Relaxed structures: CsCaCl3

Biaxial strain was applied to CsCaCl3 in the (110) plane. Positive strain is tensile. Indices refer to the conventional cell of the ordered crystal (Pm-3m). The atoms and the rest of the lattice relaxed, so that the only stress is the imposed one.

CsCaCl3 (Pm-3m), -3% biaxial strain in the (110) plane, relaxed in PBE:
{"group": "Cmmm", "cell": {"a": 7.497, "b": 7.912, "c": 5.301}, "sites": [["Ca", "2c", 0, 0.5, 0.5], ["Cl", "2b", 0, 0.5, 0], ["Cl", "4f", 0.25, 0.25, 0.5], ["Cs", "2a", 0, 0, 0]]}

CsCaCl3 (Pm-3m), -1.5% biaxial strain in the (110) plane, relaxed in PBE:
{"group": "Cmmm", "cell": {"a": 7.613, "b": 7.818, "c": 5.383}, "sites": [["Ca", "2c", 0, 0.5, 0.5], ["Cl", "2b", 0, 0.5, 0], ["Cl", "4f", 0.25, 0.25, 0.5], ["Cs", "2a", 0, 0, 0]]}

CsCaCl3 (Pm-3m), +1.5% biaxial strain in the (110) plane, relaxed in PBE:
{"group": "Cmmm", "cell": {"a": 7.642, "b": 7.844, "c": 5.547}, "sites": [["Ca", "2c", 0, 0.5, 0.5], ["Cl", "2b", 0, 0.5, 0], ["Cl", "4f", 0.25, 0.25, 0.5], ["Cs", "2a", 0, 0, 0]]}

CsCaCl3 (Pm-3m), +3% biaxial strain in the (110) plane, relaxed in PBE:
{"group": "Cmmm", "cell": {"a": 7.56, "b": 7.96, "c": 5.629}, "sites": [["Ca", "2c", 0, 0.5, 0.5], ["Cl", "2b", 0, 0.5, 0], ["Cl", "4f", 0.25, 0.25, 0.5], ["Cs", "2a", 0, 0, 0]]}

CsCaCl3 (Pm-3m), +3% biaxial strain in the (110) plane, other dimensions held, relaxed in PBE:
{"group": "Cmmm", "cell": {"a": 7.729, "b": 7.96, "c": 5.629}, "sites": [["Ca", "2c", 0, 0.5, 0.5], ["Cl", "2b", 0, 0.5, 0], ["Cl", "4f", 0.25, 0.25, 0.5], ["Cs", "2a", 0, 0, 0]]}
